Relaxed structures: R3m InSe(0001) on I4/mmm Ba3In2O6(001)

6 cells of InSe(0001) on 5 of Ba3In2O6(001), with [1-210] along [010]; the film is strained by +4.2% and +0.3% in the plane and −1.5% along its normal. The learned potential PET-MAD placed the film on the substrate, for up to three pairs of terminations. DFT then relaxed up to 6 Å on each side of the interface, with the rest of the substrate held and the rest of the film rigid, and the same atoms of each slab alone.

The interface (45 Ba, 66 In, 90 O and 36 Se atoms), relaxed in r2SCAN+rVV10:
237
Lattice="4.1927 0 0 0 20.9636 0 0 0 69.12" pbc="T T F"
O 2.092 2.101 7.076
O 2.092 6.294 7.076
O 2.092 10.487 7.076
O 2.092 14.679 7.076
O 2.092 18.872 7.076
Ba 0.002 4.19 7.397
Ba 0.002 8.383 7.397
Ba 0.002 12.575 7.397
Ba 0.002 16.768 7.397
Ba 0.002 20.961 7.397
In 2.096 2.098 9.135
In 2.096 6.29 9.135
In 2.096 10.483 9.135
In 2.096 14.676 9.135
In 2.096 18.869 9.135
O 2.096 0.001 9.536
O 4.192 2.096 9.533
O 2.096 4.193 9.536
O 4.192 6.288 9.533
O 2.096 8.386 9.536
O 4.192 10.481 9.533
O 2.096 12.579 9.536
O 4.192 14.674 9.533
O 2.096 16.771 9.536
O 4.192 18.866 9.533
Ba 4.192 -0.001 11.344
Ba 4.192 4.191 11.344
Ba 4.192 8.384 11.344
Ba 4.192 12.577 11.344
Ba 4.192 16.77 11.344
O 2.096 0 13.158
O 0 2.096 13.158
O 2.096 4.193 13.158
O 0 6.289 13.158
O 2.096 8.386 13.158
O 0 10.482 13.158
O 2.096 12.578 13.158
O 0 14.674 13.158
O 2.096 16.771 13.158
O 0 18.867 13.158
In 2.096 2.096 13.552
In 2.096 6.289 13.552
In 2.096 10.482 13.552
In 2.096 14.674 13.552
In 2.096 18.867 13.552
Ba 0 0 15.296
Ba 0 4.193 15.296
Ba 0 8.386 15.296
Ba 0 12.578 15.296
Ba 0 16.771 15.296
O 2.096 2.096 15.634
O 2.096 6.289 15.634
O 2.096 10.482 15.634
O 2.096 14.674 15.634
O 2.096 18.867 15.634
O 0 0 17.842
O 0 4.193 17.842
O 0 8.386 17.842
O 0 12.578 17.842
O 0 16.771 17.842
Ba 2.096 2.096 18.18
Ba 2.096 6.289 18.18
Ba 2.096 10.482 18.18
Ba 2.096 14.674 18.18
Ba 2.096 18.867 18.18
In 0 0 19.924
In 0 4.193 19.924
In 0 8.385 19.924
In 0 12.578 19.924
In 0 16.771 19.924
O 2.096 0 20.318
O 0 2.096 20.318
O 2.096 4.193 20.318
O 0 6.289 20.318
O 2.096 8.386 20.318
O 0 10.482 20.318
O 2.096 12.578 20.318
O 0 14.674 20.318
O 2.096 16.771 20.318
O 0 18.867 20.318
Ba 2.096 2.096 22.124
Ba 2.096 6.289 22.124
Ba 2.096 10.482 22.124
Ba 2.096 14.674 22.124
Ba 2.096 18.867 22.124
O 2.096 0 23.93
O 0 2.096 23.93
O 2.096 4.193 23.93
O 0 6.289 23.93
O 2.096 8.386 23.93
O 0 10.482 23.93
O 2.096 12.578 23.93
O 0 14.674 23.93
O 2.096 16.771 23.93
O 0 18.867 23.93
In 0 0 24.324
In 0 4.193 24.324
In 0 8.386 24.324
In 0 12.578 24.324
In 0 16.771 24.324
Ba 2.096 2.096 26.069
Ba 2.096 6.289 26.069
Ba 2.096 10.482 26.069
Ba 2.096 14.674 26.069
Ba 2.096 18.867 26.069
O 0 0 26.406
O 0 4.193 26.406
O 0 8.385 26.406
O 0 12.578 26.406
O 0 16.771 26.406
O 2.096 2.096 28.614
O 2.096 6.289 28.614
O 2.096 10.482 28.614
O 2.096 14.674 28.614
O 2.096 18.867 28.614
Ba 0 0 28.952
Ba 0 4.193 28.952
Ba 0 8.386 28.952
Ba 0 12.578 28.952
Ba 0 16.771 28.952
In 2.096 2.096 30.697
In 2.096 6.289 30.697
In 2.096 10.482 30.697
In 2.096 14.674 30.697
In 2.096 18.867 30.697
O 2.096 0 31.091
O 0 2.096 31.091
O 2.096 4.193 31.091
O 0 6.289 31.091
O 2.096 8.386 31.091
O 0 10.482 31.091
O 2.096 12.578 31.091
O 0 14.674 31.091
O 2.096 16.771 31.091
O 0 18.867 31.091
Ba 0.001 0.002 32.902
Ba 4.191 4.192 32.898
Ba 0.003 8.383 32.898
Ba 4.191 12.578 32.901
Ba 0 16.775 32.903
O 2.099 0.004 34.7
O 4.185 2.095 34.712
O 2.092 4.192 34.691
O 4.191 6.291 34.708
O 2.102 8.383 34.7
O 0.012 10.487 34.705
O 2.092 12.578 34.719
O 4.173 14.678 34.703
O 2.096 16.777 34.724
O 0.015 18.866 34.715
In 2.091 2.094 35.105
In 2.094 6.281 35.1
In 2.108 10.472 35.1
In 2.079 14.672 35.102
In 2.11 18.871 35.109
Ba 4.182 4.155 36.831
Ba 0.004 8.34 36.835
Ba 0.013 12.531 36.842
Ba 4.178 16.735 36.849
Ba 0.02 20.931 36.85
O 2.053 2.17 37.159
O 2.089 6.339 37.154
O 2.15 10.526 37.154
O 1.995 14.742 37.155
O 2.172 18.959 37.163
Se 3.116 14.846 40.126
Se 0.982 18.307 40.127
Se 3.091 0.835 40.153
Se 1.01 4.357 40.184
Se 3.084 7.881 40.176
Se 0.994 11.378 40.159
In 0.989 1.971 41.367
In 3.111 5.515 41.38
In 0.979 9.03 41.392
In 3.105 12.51 41.392
In 1.003 15.952 41.38
In 3.089 19.42 41.364
In 1.001 1.995 44.167
In 3.092 5.497 44.174
In 1.001 8.996 44.179
In 3.09 12.49 44.176
In 1.004 15.976 44.168
In 3.09 19.463 44.162
Se 3.095 0.869 45.382
Se 0.998 4.363 45.382
Se 3.095 7.857 45.382
Se 0.998 11.351 45.382
Se 3.095 14.845 45.382
Se 0.998 18.339 45.382
Se 3.095 3.213 48.458
Se 0.998 6.707 48.458
Se 3.095 10.201 48.458
Se 0.998 13.694 48.458
Se 3.095 17.189 48.458
Se 0.998 20.682 48.458
In 3.094 0.853 49.676
In 0.998 4.347 49.676
In 3.094 7.84 49.676
In 0.998 11.335 49.676
In 3.094 14.828 49.676
In 0.998 18.322 49.676
In 3.095 0.839 52.471
In 0.999 4.333 52.471
In 3.095 7.827 52.471
In 0.999 11.32 52.471
In 3.095 14.814 52.471
In 0.999 18.308 52.471
Se 3.095 3.199 53.689
Se 0.998 6.692 53.689
Se 3.095 10.186 53.689
Se 0.998 13.68 53.689
Se 3.095 17.174 53.689
Se 0.998 20.668 53.689
Se 0.998 2.048 56.765
Se 3.095 5.542 56.765
Se 0.998 9.036 56.765
Se 3.095 12.53 56.765
Se 0.998 16.024 56.765
Se 3.095 19.518 56.765
In 3.094 3.182 57.983
In 0.998 6.676 57.983
In 3.094 10.17 57.983
In 0.998 13.664 57.983
In 3.094 17.158 57.983
In 0.998 20.652 57.983
In 3.103 3.178 60.778
In 1.006 6.672 60.778
In 3.103 10.166 60.778
In 1.006 13.66 60.778
In 3.103 17.154 60.778
In 1.006 20.648 60.778
Se 1.006 2.045 61.999
Se 3.102 5.539 61.999
Se 1.006 9.033 61.999
Se 3.102 12.527 61.999
Se 1.006 16.021 61.999
Se 3.102 19.515 61.999

The strained slab of R3m InSe(0001) alone (36 In and 36 Se atoms), relaxed in r2SCAN+rVV10:
72
Lattice="4.1927 0 0 0 20.9636 0 0 0 35.84" pbc="T T F"
Se 3.096 0.871 6.995
Se 0.999 4.365 6.997
Se 3.097 7.857 6.996
Se 1 11.351 6.997
Se 3.096 14.846 6.997
Se 1 18.341 6.997
In 1 2.003 8.217
In 3.096 5.498 8.217
In 1.001 8.99 8.217
In 3.096 12.485 8.217
In 1 15.979 8.217
In 3.097 19.474 8.217
In 0.99 2.007 11.013
In 3.086 5.501 11.013
In 0.99 8.994 11.013
In 3.086 12.49 11.014
In 0.99 15.983 11.013
In 3.087 19.477 11.013
Se 3.086 0.875 12.228
Se 0.99 4.369 12.228
Se 3.086 7.863 12.228
Se 0.99 11.357 12.228
Se 3.086 14.851 12.228
Se 0.99 18.344 12.228
Se 3.086 3.218 15.304
Se 0.99 6.712 15.304
Se 3.086 10.206 15.304
Se 0.99 13.7 15.304
Se 3.086 17.194 15.304
Se 0.99 20.688 15.304
In 3.086 0.858 16.522
In 0.989 4.352 16.522
In 3.086 7.846 16.522
In 0.989 11.34 16.522
In 3.086 14.834 16.522
In 0.989 18.328 16.522
In 3.087 0.844 19.317
In 0.991 4.338 19.317
In 3.087 7.832 19.317
In 0.991 11.326 19.317
In 3.087 14.82 19.317
In 0.991 18.314 19.317
Se 3.086 3.204 20.535
Se 0.99 6.698 20.535
Se 3.086 10.192 20.535
Se 0.99 13.686 20.535
Se 3.086 17.18 20.535
Se 0.99 20.674 20.535
Se 0.99 2.054 23.611
Se 3.086 5.548 23.611
Se 0.99 9.041 23.611
Se 3.086 12.535 23.611
Se 0.99 16.029 23.611
Se 3.086 19.523 23.611
In 3.086 3.187 24.829
In 0.989 6.681 24.829
In 3.086 10.175 24.829
In 0.989 13.669 24.829
In 3.086 17.163 24.829
In 0.989 20.657 24.829
In 3.094 3.183 27.624
In 0.998 6.677 27.624
In 3.094 10.171 27.624
In 0.998 13.665 27.624
In 3.094 17.159 27.624
In 0.998 20.653 27.624
Se 0.997 2.051 28.845
Se 3.093 5.545 28.845
Se 0.997 9.039 28.845
Se 3.093 12.533 28.845
Se 0.997 16.026 28.845
Se 3.093 19.52 28.845
